Relaxed structures from a DFT study of these cases:
- tetrakis(dimethylamido)hafnium adsorbed on a full inhibitor layer of methoxytrimethylsilane (bound by SiMe3(OMe) + H* → SiC3H9* + CH4O; 2.5 per nm²) on amorphous HfO2 with 6.7 OH per nm²
- the reaction Hf(NMe2)4 → HfC8H24N4(H)* (in which the surface's O-H bond parts, with what it took from the surface in brackets; Hf(NMe2)4 = tetrakis(dimethylamido)hafnium) at a full inhibitor layer of methoxytrimethylsilane (bound by SiMe3(OMe) + H* → SiC3H9* + CH4O; 2.5 per nm²) on amorphous HfO2 with 6.7 OH per nm²
- the reaction O-H* + Hf(NMe2)4 → O-Hf(NMe2)3* + HNMe2 (Hf(NMe2)4 = tetrakis(dimethylamido)hafnium) at a full inhibitor layer of methoxytrimethylsilane (bound by SiMe3(OMe) + H* → SiC3H9* + CH4O; 2.5 per nm²) on amorphous HfO2 with 6.7 OH per nm²
- the reaction O-[C3H9Si]* + Hf(NMe2)4 → O-Hf(NMe2)3* + [C3H9Si]NMe2 (Hf(NMe2)4 = tetrakis(dimethylamido)hafnium) at a full inhibitor layer of methoxytrimethylsilane (bound by SiMe3(OMe) + H* → SiC3H9* + CH4O; 2.5 per nm²) on amorphous HfO2 with 6.7 OH per nm²
- tetrakis(dimethylamido)hafnium adsorbed on a full inhibitor layer of methoxytrimethylsilane (bound by SiMe3(OMe) + H* → SiC3H9* + CH4O; 2.5 per nm²), less one molecule per cell, on amorphous HfO2 with 6.7 OH per nm²
- the reaction O-H* + Hf(NMe2)4 → O-Hf(NMe2)3* + HNMe2 (Hf(NMe2)4 = tetrakis(dimethylamido)hafnium) at a full inhibitor layer of methoxytrimethylsilane (bound by SiMe3(OMe) + H* → SiC3H9* + CH4O; 2.5 per nm²), less one molecule per cell, on amorphous HfO2 with 6.7 OH per nm²
- the reaction Hf(NMe2)4 → HfC8H24N4(H)* (in which the surface's O-H bond parts, with what it took from the surface in brackets; Hf(NMe2)4 = tetrakis(dimethylamido)hafnium) at a full inhibitor layer of methoxytrimethylsilane (bound by SiMe3(OMe) + H* → SiC3H9* + CH4O; 2.5 per nm²), less one molecule per cell, on amorphous HfO2 with 6.7 OH per nm²
- the reaction O-[C3H9Si]* + Hf(NMe2)4 → O-Hf(NMe2)3* + [C3H9Si]NMe2 (Hf(NMe2)4 = tetrakis(dimethylamido)hafnium) at a full inhibitor layer of methoxytrimethylsilane (bound by SiMe3(OMe) + H* → SiC3H9* + CH4O; 2.5 per nm²), less one molecule per cell, on amorphous HfO2 with 6.7 OH per nm²

They can include metastable forms and reference structures, such as a clean host or a free molecule. Learned potentials proposed many of the starting structures, and made any amorphous part.

A slab (C14H54Hf29N4O63Si2), relaxed in r2SCAN+rVV10 with the first 49 atoms held:
166
Lattice="11.0452 0 0 -0.3012 10.8186 0 0 0 32.5" pbc="T T F"
H 3.936 6.808 6
O 4.147 7.473 6.655
H 0.503 1.544 7.021
H 2.618 3.776 7.005
O 1.034 0.885 7.479
O 1.971 3.436 7.627
H 6.892 8.544 7.691
O 1.544 9.102 7.869
O 9.528 8.735 8.066
Hf 3.057 7.979 8.209
H 4.377 10.627 8.22
O 2.018 6.307 8.3
O 4.565 9.685 8.312
O 6.901 8.257 8.61
Hf -0.088 9.996 8.559
O 10.165 4.413 8.75
Hf 2.333 1.742 8.914
O 4.261 1.958 8.916
Hf 1.026 4.792 8.981
H 6.879 6.044 8.958
O 9.872 0.572 9.287
O 6.962 5.309 9.578
O 7.571 2.533 9.751
Hf 8.725 8.243 9.782
O 1.72 0.124 9.932
Hf 5.617 9.168 10.042
O 1.548 3.061 10.13
Hf 8.717 4.309 10.109
O 3.958 7.954 10.117
Hf 5.618 2.347 10.356
O 9.403 6.454 10.389
O 10.53 9.066 10.431
O 5.564 0.263 10.567
Hf 8.797 1.012 10.78
O 7.66 9.826 10.836
O 0.983 5.385 10.872
O 5.046 4.194 10.951
O 6.887 7.56 10.973
O 9.74 2.813 11.216
Hf 6.206 5.764 11.69
O 1.466 8.172 11.661
Hf 0.733 10.249 11.7
Hf -0.152 6.857 11.828
Hf 0.517 3.438 11.92
O 7.726 4.499 11.956
O 4.279 2.079 12.061
O 6.846 1.814 12.203
Hf 3.387 7.977 12.179
O 5.192 9.052 12.168
O 9.975 0.182 12.261
O 1.011 1.503 12.349
O 4.199 6.129 12.364
Hf 5.153 0.289 12.645
O 10.274 5.05 12.594
O 2.795 10.185 12.56
Hf 7.394 8.716 12.727
Hf 4.026 3.954 12.81
O 9.412 8.108 12.771
O 2.05 4.097 13.14
O 6.76 6.892 13.473
O 6.713 10.467 13.467
Hf 7.444 3.157 13.606
O 5.776 4.29 13.678
O 0.462 9.912 13.724
O 0.36 6.895 13.931
Hf 10.801 1.08 13.99
O -0.067 3.178 14.202
O 3.001 8.08 14.238
O 8.861 1.775 14.294
Hf 10.193 5.184 14.575
O 4.212 10.809 14.558
O 3.772 2.756 14.654
Hf 10.161 8.607 14.732
O 8.245 4.722 14.836
O 7.976 8.785 14.803
Hf 2.268 10.067 14.756
Hf 7.941 0.153 15.127
O 1.563 1.237 15.064
O 6.535 1.787 15.137
Hf 1.831 3.382 15.094
H 5.726 4.946 15.214
O 3.201 5.149 15.274
Hf 7.389 6.744 15.355
Hf 1.925 6.796 15.396
O 9.652 10.542 15.368
O 9.42 6.864 15.628
O 0.706 5.075 15.814
Hf 4.698 1.59 15.88
O 1.001 8.631 15.866
O 5.827 5.459 16.074
O 3.404 0.019 16.688
O 6.477 7.962 16.745
H 10.518 2.383 16.98
H 8.323 2.796 17.004
H 6.762 9.494 16.96
Hf 4.123 4.751 17.113
O 6.964 10.503 17.061
O 2.375 3.412 17.161
O 2.945 6.702 17.219
H 5.684 7.637 17.18
H 0.427 0.937 17.276
O 4.968 2.953 17.292
H 2.77 0.178 17.393
C 0.054 1.851 17.74
H 7.33 3.999 17.818
C 8.006 3.156 17.983
H 2.803 7.189 18.032
H 6.494 1.907 18.111
H -0.165 8.739 18.057
H 9.098 7.019 18.177
H 4.952 9.615 18.164
Si 1.428 2.915 18.427
H 10.411 1.572 18.544
H 8.879 3.492 18.541
H 0.044 4.94 18.546
N 7.303 2.08 18.714
H 7.556 7.419 18.947
N 8.958 8.988 18.94
O 4.334 5.249 19.031
C 8.631 7.579 19.004
C 10.404 9.147 18.96
H 10.682 10.201 19.036
Hf 7.695 10.6 19.108
C 0.732 4.443 19.237
C 4.857 9.436 19.233
H 2.555 0.853 19.259
H 4.749 8.355 19.394
H 1.531 5.154 19.453
C 2.469 1.889 19.596
H 5.971 3.431 19.642
H 3.918 9.906 19.558
H 3.478 2.298 19.672
H -0.203 8.626 19.827
C 6.67 2.642 19.93
H 9 7.13 19.943
N 5.978 9.985 19.98
H 2.709 7.677 20.06
H 0.205 4.234 20.17
H 9.448 2.632 20.263
H 6.128 1.853 20.452
H 2.037 1.854 20.599
H 7.427 3.047 20.597
Si 4.252 5.71 20.597
H 6.239 7.255 20.64
N 9.072 0.604 20.673
C 2.917 7.011 20.899
C 9.652 1.876 21.018
H 6.693 5.59 20.973
H 10.748 1.802 21.118
C 5.922 6.345 21.151
H 1.972 6.539 21.177
C 5.67 10.059 21.397
H 2.812 3.893 21.504
H 8.742 9.462 21.479
H 4.771 10.671 21.565
H 4.516 3.469 21.699
C 3.801 4.293 21.732
H 3.215 7.657 21.73
H 10.257 10.339 21.738
C 9.164 10.448 21.685
H 5.47 9.068 21.825
H 6.494 10.51 21.949
H 9.277 2.255 21.983
H 5.909 6.554 22.224
H 8.819 10.759 22.683
H 3.774 4.666 22.761

A slab (C14H54Hf29N4O63Si2), relaxed in r2SCAN+rVV10 with the first 49 atoms held:
166
Lattice="11.0452 0 0 -0.3012 10.8186 0 0 0 32.5" pbc="T T F"
H 3.936 6.808 6
O 4.147 7.473 6.655
H 0.503 1.544 7.021
H 2.618 3.776 7.005
O 1.034 0.885 7.479
O 1.971 3.436 7.627
H 6.892 8.544 7.691
O 1.544 9.102 7.869
O 9.528 8.735 8.066
Hf 3.057 7.979 8.209
H 4.377 10.627 8.22
O 2.018 6.307 8.3
O 4.565 9.685 8.312
O 6.901 8.257 8.61
Hf -0.088 9.996 8.559
O 10.165 4.413 8.75
Hf 2.333 1.742 8.914
O 4.261 1.958 8.916
Hf 1.026 4.792 8.981
H 6.879 6.044 8.958
O 9.872 0.572 9.287
O 6.962 5.309 9.578
O 7.571 2.533 9.751
Hf 8.725 8.243 9.782
O 1.72 0.124 9.932
Hf 5.617 9.168 10.042
O 1.548 3.061 10.13
Hf 8.717 4.309 10.109
O 3.958 7.954 10.117
Hf 5.618 2.347 10.356
O 9.403 6.454 10.389
O 10.53 9.066 10.431
O 5.564 0.263 10.567
Hf 8.797 1.012 10.78
O 7.66 9.826 10.836
O 0.983 5.385 10.872
O 5.046 4.194 10.951
O 6.887 7.56 10.973
O 9.74 2.813 11.216
Hf 6.206 5.764 11.69
O 1.466 8.172 11.661
Hf 0.733 10.249 11.7
Hf -0.152 6.857 11.828
Hf 0.517 3.438 11.92
O 7.726 4.499 11.956
O 4.279 2.079 12.061
O 6.846 1.814 12.203
Hf 3.387 7.977 12.179
O 5.192 9.052 12.168
O 9.978 0.183 12.259
O 1.013 1.503 12.348
O 4.198 6.129 12.36
Hf 5.152 0.288 12.646
O 10.272 5.05 12.59
O 2.796 10.186 12.562
Hf 7.391 8.713 12.731
Hf 4.024 3.955 12.808
O 9.411 8.108 12.773
O 2.049 4.099 13.135
O 6.757 6.893 13.474
O 6.71 10.465 13.473
Hf 7.444 3.157 13.606
O 5.776 4.287 13.677
O 0.465 9.911 13.722
O 0.363 6.893 13.928
Hf 10.803 1.08 13.987
O -0.067 3.178 14.195
O 3 8.083 14.24
O 8.862 1.775 14.293
O 3.771 2.759 14.649
Hf 10.194 5.182 14.571
O 4.211 10.813 14.561
Hf 10.163 8.608 14.732
O 8.247 4.72 14.836
O 7.971 8.782 14.809
Hf 2.269 10.07 14.756
Hf 7.946 0.155 15.13
O 1.561 1.237 15.066
Hf 1.831 3.384 15.09
O 6.537 1.78 15.154
H 5.715 4.965 15.188
O 3.2 5.155 15.262
Hf 7.402 6.739 15.361
Hf 1.921 6.796 15.395
O 9.656 10.541 15.359
O 9.43 6.859 15.624
O 0.706 5.07 15.809
Hf 4.691 1.597 15.882
O 0.995 8.632 15.865
O 5.819 5.472 16.052
O 3.403 0.026 16.692
O 6.597 7.919 16.839
H 10.496 2.468 16.973
H 8.325 2.912 16.999
H 6.886 9.505 17.029
Hf 4.127 4.762 17.099
O 7.066 10.511 17.099
O 2.383 3.414 17.152
O 2.905 6.676 17.23
H 0.359 0.99 17.28
O 4.971 2.964 17.285
H 2.771 0.185 17.398
H 5.862 7.581 17.358
C 0.016 1.921 17.733
H 7.296 4.066 17.841
C 8.004 3.245 17.986
H 2.762 7.161 18.046
H 6.559 1.915 18.073
H 0.064 9.028 18.137
H 9.381 7.203 18.191
H 5.079 9.717 18.185
Si 1.422 2.946 18.419
H 10.371 1.676 18.549
H 8.868 3.602 18.546
H 0.117 5.024 18.53
N 7.341 2.13 18.698
O 4.384 5.278 19.005
H 7.824 7.532 18.957
C 8.893 7.726 19.028
N 9.168 9.148 19.002
C 10.606 9.362 19.056
Hf 7.828 10.699 19.138
C 0.777 4.497 19.225
H -0.207 10.419 19.206
H 2.491 0.853 19.261
C 4.978 9.541 19.255
H 1.606 5.17 19.449
H 4.82 8.465 19.41
C 2.438 1.895 19.589
H 5.939 3.428 19.597
H 4.062 10.052 19.585
H 3.459 2.276 19.655
C 6.646 2.651 19.9
H 0.005 8.806 19.899
H 9.268 7.268 19.96
N 6.125 10.03 20.002
H 2.892 7.773 20.103
H 0.235 4.309 20.155
H 9.42 2.797 20.28
H 6.106 1.837 20.384
H 6.338 7.276 20.53
H 2.012 1.881 20.596
H 7.365 3.061 20.604
Si 4.354 5.738 20.573
N 9.154 0.756 20.712
H 6.807 5.608 20.833
C 3.036 7.046 20.906
C 9.646 2.066 21.053
C 6.049 6.364 21.055
H 2.068 6.582 21.106
H 10.741 2.058 21.185
C 5.83 10.059 21.424
H 2.915 3.94 21.513
H 8.962 9.62 21.524
H 4.955 10.696 21.625
H 4.614 3.482 21.655
C 3.918 4.32 21.715
C 9.299 10.637 21.737
H 3.307 7.623 21.795
H 5.595 9.059 21.811
H 10.397 10.616 21.813
H 9.223 2.436 22.001
H 6.673 10.455 21.99
H 6.094 6.573 22.128
H 9.212 0.104 22.727
H 3.926 4.684 22.748

A slab (C6H30Hf28O63Si2), relaxed in r2SCAN+rVV10 with the first 49 atoms held:
129
Lattice="11.0452 0 0 -0.3012 10.8186 0 0 0 30" pbc="T T F"
H 3.936 6.808 6
O 4.147 7.473 6.655
H 0.503 1.544 7.021
H 2.618 3.776 7.005
O 1.034 0.885 7.479
O 1.971 3.436 7.627
H 6.892 8.544 7.691
O 1.544 9.102 7.87
O 9.528 8.735 8.066
Hf 3.057 7.979 8.209
H 4.377 10.627 8.22
O 2.018 6.307 8.3
O 4.565 9.685 8.312
O 6.901 8.257 8.61
Hf -0.088 9.996 8.559
O 10.165 4.413 8.75
Hf 2.333 1.742 8.914
O 4.261 1.958 8.916
Hf 1.026 4.792 8.981
H 6.879 6.044 8.958
O 9.872 0.572 9.287
O 6.962 5.309 9.578
O 7.571 2.533 9.751
Hf 8.725 8.243 9.782
O 1.72 0.124 9.932
Hf 5.617 9.168 10.042
O 1.548 3.061 10.13
Hf 8.717 4.309 10.109
O 3.958 7.954 10.117
Hf 5.618 2.347 10.356
O 9.403 6.454 10.389
O 10.53 9.066 10.431
O 5.564 0.263 10.567
Hf 8.797 1.012 10.78
O 7.66 9.826 10.836
O 0.983 5.385 10.872
O 5.046 4.194 10.951
O 6.887 7.56 10.973
O 9.74 2.813 11.216
Hf 6.206 5.764 11.69
O 1.466 8.172 11.661
Hf 0.733 10.249 11.7
Hf -0.152 6.857 11.828
Hf 0.517 3.438 11.92
O 7.726 4.499 11.956
O 4.279 2.079 12.061
O 6.846 1.814 12.203
Hf 3.387 7.977 12.179
O 5.192 9.052 12.168
O 9.965 0.176 12.263
O 0.995 1.49 12.349
O 4.181 6.121 12.351
Hf 5.162 0.299 12.631
O 10.289 5.043 12.596
O 2.787 10.186 12.551
Hf 7.387 8.702 12.741
Hf 4.046 3.958 12.823
O 9.407 8.103 12.79
O 2.078 3.984 13.154
O 6.751 6.895 13.471
O 6.705 10.469 13.477
Hf 7.489 3.149 13.593
O 5.809 4.309 13.619
O 0.446 9.912 13.731
O 0.379 6.883 13.919
Hf 10.788 1.071 13.994
O -0.058 3.163 14.211
O 3.001 8.11 14.239
O 8.863 1.745 14.276
O 4.469 0.059 14.53
Hf 10.229 5.162 14.58
Hf 10.147 8.612 14.75
O 8.287 4.708 14.824
O 7.943 8.776 14.836
Hf 2.25 10.081 14.754
O 3.882 2.802 14.914
O 6.545 1.89 15.036
H 5.79 4.892 14.975
Hf 7.901 0.151 15.138
O 1.561 1.235 15.079
Hf 1.872 3.34 15.118
O 3.217 5.225 15.12
Hf 7.431 6.709 15.371
Hf 1.906 6.816 15.369
O 9.621 10.533 15.398
O 9.466 6.852 15.624
O 0.756 5.049 15.811
O 5.875 5.346 15.894
O 0.988 8.634 15.867
Hf 4.87 1.412 15.967
O 3.095 10.755 16.694
O 6.213 10.803 16.696
Hf 4.179 4.826 16.897
O 6.657 7.701 16.943
H 6.083 9.889 17.004
H 10.466 2.806 17.24
O 2.499 3.497 17.182
O 2.952 6.601 17.184
H 2.769 0.032 17.416
H 0.297 1.288 17.464
O 5.082 2.912 17.468
H 6.088 7.186 17.526
C 0.035 2.234 17.945
H 5.856 3.023 18.025
H 2.991 7.137 17.978
Si 1.533 3.203 18.504
H 0.466 5.425 18.533
O 4.897 5.482 18.635
H 10.445 2.007 18.806
H 4.447 8.497 19.154
H 2.854 1.253 19.338
C 0.996 4.815 19.267
H 7.34 7.266 19.462
H 1.853 5.39 19.628
C 2.538 2.222 19.732
H 3.444 2.772 19.997
Si 5.137 6.268 20.047
H 3.098 7.729 20.02
C 4.182 7.886 20.024
H 0.332 4.643 20.118
H 7.537 5.703 20.257
C 6.955 6.629 20.262
H 1.974 2.039 20.651
H 4.405 8.483 20.912
H 7.146 7.132 21.214
H 3.48 4.97 21.382
H 5.095 4.276 21.52
C 4.54 5.216 21.471
H 4.681 5.731 22.425

A slab (C14H54Hf29N4O63Si2), relaxed in r2SCAN+rVV10 with the first 49 atoms held:
166
Lattice="11.0452 0 0 -0.3012 10.8186 0 0 0 32.5" pbc="T T F"
H 3.936 6.808 6
O 4.147 7.473 6.655
H 0.503 1.544 7.021
H 2.618 3.776 7.005
O 1.034 0.885 7.479
O 1.971 3.436 7.627
H 6.892 8.544 7.691
O 1.544 9.102 7.869
O 9.528 8.735 8.066
Hf 3.057 7.979 8.209
H 4.377 10.627 8.22
O 2.018 6.307 8.3
O 4.565 9.685 8.312
O 6.901 8.257 8.61
Hf -0.088 9.996 8.559
O 10.165 4.413 8.75
Hf 2.333 1.742 8.914
O 4.261 1.958 8.916
Hf 1.026 4.792 8.981
H 6.879 6.044 8.958
O 9.872 0.572 9.287
O 6.962 5.309 9.578
O 7.571 2.533 9.751
Hf 8.725 8.243 9.782
O 1.72 0.124 9.932
Hf 5.617 9.168 10.042
O 1.548 3.061 10.13
Hf 8.717 4.309 10.109
O 3.958 7.954 10.117
Hf 5.618 2.347 10.356
O 9.403 6.454 10.389
O 10.53 9.066 10.431
O 5.564 0.263 10.567
Hf 8.797 1.012 10.78
O 7.66 9.826 10.836
O 0.983 5.385 10.872
O 5.046 4.194 10.951
O 6.887 7.56 10.973
O 9.74 2.813 11.216
Hf 6.206 5.764 11.69
O 1.466 8.172 11.661
Hf 0.733 10.249 11.7
Hf -0.152 6.857 11.828
Hf 0.517 3.438 11.92
O 7.726 4.499 11.956
O 4.279 2.079 12.061
O 6.846 1.814 12.203
Hf 3.387 7.977 12.179
O 5.192 9.052 12.168
O 9.962 0.177 12.267
O 0.995 1.495 12.351
O 4.191 6.126 12.361
O 2.782 10.181 12.544
Hf 5.155 0.298 12.632
O 10.291 5.047 12.606
Hf 7.403 8.725 12.722
Hf 4.049 3.947 12.834
O 9.412 8.101 12.78
O 2.077 4.026 13.156
O 6.771 6.896 13.446
O 6.71 10.479 13.46
Hf 7.484 3.156 13.594
O 5.807 4.324 13.636
O 0.445 9.908 13.734
O 0.363 6.893 13.947
Hf 10.798 1.077 14.004
O -0.048 3.175 14.226
O 2.987 8.091 14.243
O 8.873 1.765 14.281
O 4.467 0.026 14.523
Hf 10.212 5.177 14.591
O 3.865 2.768 14.849
O 8.269 4.721 14.816
Hf 10.15 8.607 14.753
O 7.968 8.795 14.808
Hf 2.25 10.072 14.757
O 6.547 1.903 15.032
Hf 7.903 0.163 15.12
O 1.568 1.233 15.076
Hf 1.884 3.359 15.122
H 5.781 4.866 15.056
O 3.223 5.201 15.215
Hf 7.358 6.742 15.319
Hf 1.921 6.798 15.406
O 9.626 10.54 15.404
O 9.397 6.867 15.656
O 0.734 5.072 15.828
Hf 4.864 1.412 15.95
O 0.987 8.623 15.891
O 5.883 5.324 15.967
O 6.161 7.945 16.473
O 6.194 10.748 16.64
H 6.016 9.779 16.721
O 3.093 10.742 16.691
H 5.318 7.576 16.756
Hf 4.209 4.769 17.032
H 10.494 2.383 17.087
O 2.425 3.503 17.202
O 3.013 6.623 17.248
H 2.761 0.052 17.402
H 0.477 0.993 17.406
H 7.835 2.488 17.453
O 4.97 2.838 17.452
H 7.559 4.203 17.639
C 0.091 1.916 17.843
H 2.968 7.18 18.028
H 5.662 2.899 18.245
C 7.81 3.297 18.197
H 6.887 7.041 18.295
H -0.107 4.982 18.41
Si 1.431 3.07 18.451
H 8.822 3.394 18.611
H 8.398 6.134 18.599
H 10.487 1.648 18.684
O 5.039 5.341 18.749
H 8.36 7.88 18.819
C 7.764 6.965 18.93
H 5.477 9.092 18.874
H 6.722 0.935 18.974
C 0.608 4.6 19.144
N 6.8 3.031 19.222
H 2.856 1.239 19.311
H 1.326 5.398 19.341
H 4.637 7.617 19.363
C 2.466 2.176 19.72
C 5.079 8.547 19.733
C 6.914 1.683 19.757
H 3.329 2.776 20.021
H 0.078 4.382 20.076
H 7.91 1.483 20.167
H 4.299 9.16 20.191
Hf 6.122 4.685 20.334
N 7.363 6.748 20.343
H 8.082 9.887 20.333
H 6.185 1.538 20.558
H 1.884 1.934 20.614
H 3.355 5.885 20.656
H 8.959 3.241 20.751
H 9.181 5.753 20.788
H 9.248 7.51 20.962
Si 6.401 8.154 20.975
C 8.623 6.626 21.123
C 7.551 9.596 21.241
H 2.414 4.516 21.269
N 4.506 4.364 21.542
C 3.29 5.15 21.461
H 6.96 10.458 21.559
C 8.7 3.423 21.796
N 7.419 4.079 21.922
H 8.285 9.401 22.024
H 9.517 4.025 22.234
H 8.414 6.513 22.184
H 8.725 2.452 22.321
H 3.519 2.685 22.354
H 3.094 5.686 22.403
H 5.274 2.736 22.621
C 4.372 3.345 22.566
H 5.08 6.737 22.551
C 5.688 7.641 22.617
H 5.047 8.446 22.987
C 7.223 4.406 23.318
H 6.464 7.469 23.365
H 6.277 4.923 23.478
H 4.198 3.788 23.558
H 8.03 5.05 23.713
H 7.223 3.505 23.955

A slab (C9H39Hf29N3O63Si), relaxed in r2SCAN+rVV10 with the first 49 atoms held:
144
Lattice="11.0452 0 0 -0.3012 10.8186 0 0 0 32.5" pbc="T T F"
H 3.936 6.808 6
O 4.147 7.473 6.655
H 0.503 1.544 7.021
H 2.618 3.776 7.005
O 1.034 0.885 7.479
O 1.971 3.436 7.627
H 6.892 8.544 7.691
O 1.544 9.102 7.869
O 9.528 8.735 8.066
Hf 3.057 7.979 8.209
H 4.377 10.627 8.22
O 2.018 6.307 8.3
O 4.565 9.685 8.312
O 6.901 8.257 8.61
Hf -0.088 9.996 8.559
O 10.165 4.413 8.75
Hf 2.333 1.742 8.914
O 4.261 1.958 8.916
Hf 1.026 4.792 8.981
H 6.879 6.044 8.958
O 9.872 0.572 9.287
O 6.962 5.309 9.578
O 7.571 2.533 9.751
Hf 8.725 8.243 9.782
O 1.72 0.124 9.932
Hf 5.617 9.168 10.042
O 1.548 3.061 10.13
Hf 8.717 4.309 10.109
O 3.958 7.954 10.117
Hf 5.618 2.347 10.356
O 9.403 6.454 10.389
O 10.53 9.066 10.431
O 5.564 0.263 10.567
Hf 8.797 1.012 10.78
O 7.66 9.826 10.836
O 0.983 5.385 10.872
O 5.046 4.194 10.951
O 6.887 7.56 10.973
O 9.74 2.813 11.216
Hf 6.206 5.764 11.69
O 1.466 8.172 11.661
Hf 0.733 10.249 11.7
Hf -0.152 6.857 11.828
Hf 0.517 3.438 11.92
O 7.726 4.499 11.956
O 4.279 2.079 12.061
O 6.846 1.814 12.203
Hf 3.387 7.977 12.179
O 5.192 9.052 12.168
O 9.961 0.174 12.265
O 0.992 1.488 12.345
O 4.18 6.12 12.348
Hf 5.16 0.299 12.633
O 10.29 5.043 12.598
O 2.788 10.186 12.552
Hf 7.387 8.704 12.739
Hf 4.047 3.96 12.823
O 9.408 8.101 12.792
O 2.079 3.974 13.147
O 6.749 6.899 13.47
O 6.705 10.47 13.478
Hf 7.492 3.149 13.59
O 5.813 4.311 13.615
O 0.448 9.911 13.731
O 0.38 6.882 13.924
Hf 10.789 1.068 13.992
O -0.059 3.161 14.21
O 2.998 8.108 14.244
O 8.866 1.747 14.28
O 4.469 0.071 14.532
Hf 10.229 5.163 14.583
O 8.287 4.714 14.82
Hf 10.15 8.613 14.752
O 7.944 8.778 14.836
Hf 2.256 10.086 14.754
O 3.893 2.819 14.922
O 6.552 1.894 15.038
H 5.798 4.9 14.957
Hf 7.902 0.152 15.138
O 1.57 1.235 15.065
Hf 1.87 3.34 15.111
O 3.204 5.225 15.099
Hf 7.432 6.719 15.371
Hf 1.902 6.819 15.38
O 9.623 10.534 15.399
O 9.467 6.852 15.631
O 0.751 5.039 15.817
O 5.874 5.356 15.878
O 0.986 8.64 15.871
Hf 4.878 1.426 15.98
O 3.102 10.762 16.697
O 6.223 10.806 16.703
Hf 4.179 4.794 16.864
O 6.691 7.697 16.961
H 6.089 9.892 17.008
H 10.645 2.383 17.242
H 7.996 3.073 17.247
O 2.502 3.461 17.169
O 2.93 6.555 17.194
H 2.787 0.025 17.429
H 0.608 0.981 17.545
O 5.095 2.908 17.463
H 6.137 7.227 17.597
H 7.883 4.773 17.669
C 0.248 1.911 17.989
H 3.039 7.053 18.006
H 5.833 3.021 18.113
C 8.126 3.783 18.078
H 9.185 3.797 18.363
Si 1.631 3.051 18.518
H 0.363 5.157 18.534
O 4.877 5.522 18.599
H 10.657 1.656 18.842
H 8.914 7.593 18.787
H 7.477 1.374 19.073
N 7.26 3.476 19.21
H 3.188 1.268 19.314
C 0.948 4.61 19.278
H 9.298 5.982 19.414
H 1.757 5.27 19.604
H 6.851 8.721 19.589
C 2.76 2.184 19.728
C 8.832 6.936 19.667
C 7.565 2.189 19.808
Hf 6.237 5.122 19.905
H 3.598 2.827 20.011
H 0.315 4.403 20.145
N 7.454 6.747 20.061
H 8.589 2.16 20.208
C 6.818 7.999 20.42
H 9.425 7.386 20.478
H 2.221 1.919 20.642
H 6.874 1.981 20.627
H 5.764 7.843 20.681
H 7.301 8.468 21.291
H 3.313 4.965 21.355
N 5.361 4.707 21.691
C 4.001 4.742 22.171
H 7.343 4.474 22.371
H 3.7 3.778 22.609
C 6.315 4.452 22.754
H 3.866 5.508 22.95
H 6.162 3.463 23.211
H 6.253 5.205 23.554
